Relaxed surfaces of TlAlSiS4 (I222)

Miller indices refer to the conventional cell with roughly a = 7.9 Å, b = 8.1 Å, c = 5.7 Å. A slab's termination, or an adsorbate's site, needn't be the most stable one. Unless it was free, the lattice is the bulk crystal's, which may come from another functional.

A (100) slab (4 Al, 16 S, 4 Si and 4 Tl atoms), relaxed in r2SCAN:
28
Lattice="5.7536 0 0 0 8.1312 0 0 0 28.9255" pbc="T T F"
S 4.208 1.192 7.385
S 1.545 6.939 7.385
Al 0 0 8.497
Si 2.877 0 8.538
Tl 2.877 4.066 8.652
S 1.519 1.193 9.699
S 4.235 6.938 9.699
S 4.398 2.89 11.311
S 1.356 5.241 11.311
Tl 0 0 12.417
Si 0 4.066 12.481
Al 2.877 4.066 12.505
S 1.338 2.882 13.653
S 4.415 5.249 13.653
S 4.215 1.183 15.272
S 1.538 6.948 15.272
Al 0 0 16.42
Si 2.877 0 16.444
Tl 2.877 4.066 16.509
S 1.521 1.175 17.614
S 4.232 6.956 17.614
S 4.396 2.872 19.226
S 1.358 5.259 19.226
Tl 0 0 20.274
Si 0 4.066 20.388
Al 2.877 4.066 20.429
S 1.332 2.873 21.541
S 4.422 5.258 21.541

A (010) slab (4 Al, 16 S, 4 Si and 4 Tl atoms), relaxed in r2SCAN:
28
Lattice="5.7536 0 0 0 8.1262 0 0 0 28.9465" pbc="T T F"
S 4.235 2.881 7.389
S 1.519 5.245 7.389
Si 2.877 4.063 8.517
Tl 0 0 8.647
Al 0 4.063 8.55
S 1.537 2.865 9.711
S 4.216 5.261 9.711
S 4.415 1.175 11.301
S 1.339 6.951 11.301
Tl 2.877 4.063 12.427
Si 0 0 12.493
Al 2.877 0 12.472
S 1.354 1.174 13.653
S 4.399 6.952 13.653
S 4.231 2.889 15.294
S 1.523 5.237 15.294
Tl 0 0 16.519
Al 0 4.063 16.475
Si 2.877 4.063 16.453
S 1.538 2.888 17.646
S 4.216 5.238 17.646
S 4.414 1.198 19.236
S 1.34 6.928 19.236
Tl 2.877 4.063 20.3
Si 0 0 20.429
Al 2.877 0 20.396
S 1.358 1.182 21.557
S 4.396 6.944 21.557

A (110) slab (6 Al, 24 S, 6 Si and 6 Tl atoms), relaxed in r2SCAN:
42
Lattice="5.7536 0 0 0 11.4957 0 0 0 31.6435" pbc="T T F"
Tl 5.681 11.473 7.835
S 4.396 2.784 8.549
S 1.558 8.728 8.574
S 1.324 1.182 10.24
Al 2.855 2.875 10.193
Si 5.722 2.86 10.223
S 1.312 4.503 10.177
S 4.267 6.99 10.155
Si 2.915 8.627 10.213
Al 0.051 8.622 10.252
S 4.274 10.309 10.294
S 4.367 2.881 11.872
S 1.591 8.592 11.897
Tl 5.727 5.75 12.958
Tl 2.855 11.492 13.08
S 1.509 2.863 14.161
S 4.43 8.642 14.161
S 4.204 1.217 15.843
Si 2.856 2.879 15.822
Al 5.734 2.879 15.822
S 4.204 4.541 15.801
S 1.368 6.965 15.797
Si 0.022 8.627 15.822
Al 2.898 8.627 15.822
S 1.368 10.29 15.846
S 1.509 2.896 17.482
S 4.43 8.612 17.482
Tl 2.855 5.762 18.564
Tl 5.727 0.008 18.685
S 1.591 8.662 19.746
S 4.367 2.878 19.771
S 4.274 6.946 21.35
Si 5.722 2.898 21.421
S 1.324 4.576 21.403
Al 0.051 8.632 21.391
Si 2.915 8.627 21.431
S 1.312 1.256 21.466
Al 2.855 2.883 21.451
S 4.267 10.264 21.489
S 4.396 2.975 23.094
S 1.558 8.527 23.069
Tl 5.681 5.781 23.808

A (100) slab (6 Al, 24 S, 6 Si and 6 Tl atoms), relaxed in r2SCAN with the first 14 atoms held:
42
Lattice="5.7536 0 0 0 8.1312 0 0 0 37.0516" pbc="T T F"
S 4.222 1.175 15.326
S 1.531 6.956 15.326
Al 0 0 16.494
Si 2.877 0 16.494
Tl 2.877 4.066 16.494
S 1.531 1.175 17.662
S 4.222 6.956 17.662
S 4.408 2.891 19.389
S 1.346 5.24 19.389
Tl 0 0 20.557
Si 0 4.066 20.557
Al 2.877 4.066 20.557
S 1.346 2.891 21.725
S 4.408 5.24 21.725
S 4.209 1.192 7.445
S 1.545 6.94 7.445
Al 0 0 8.559
Si 2.877 0 8.598
Tl 2.877 4.066 8.703
S 1.52 1.193 9.76
S 4.234 6.938 9.76
S 4.4 2.889 11.367
S 1.353 5.243 11.367
Tl 0 0 12.494
Si 0 4.066 12.538
Al 2.877 4.066 12.554
S 1.342 2.884 13.71
S 4.412 5.247 13.71
S 4.218 1.181 23.341
S 1.535 6.95 23.341
Al 0 0 24.497
Si 2.877 0 24.514
Tl 2.877 4.066 24.557
S 1.524 1.177 25.684
S 4.23 6.954 25.684
S 4.396 2.872 27.291
S 1.357 5.259 27.291
Tl 0 0 28.348
Si 0 4.066 28.453
Al 2.877 4.066 28.493
S 1.332 2.874 29.607
S 4.422 5.257 29.607
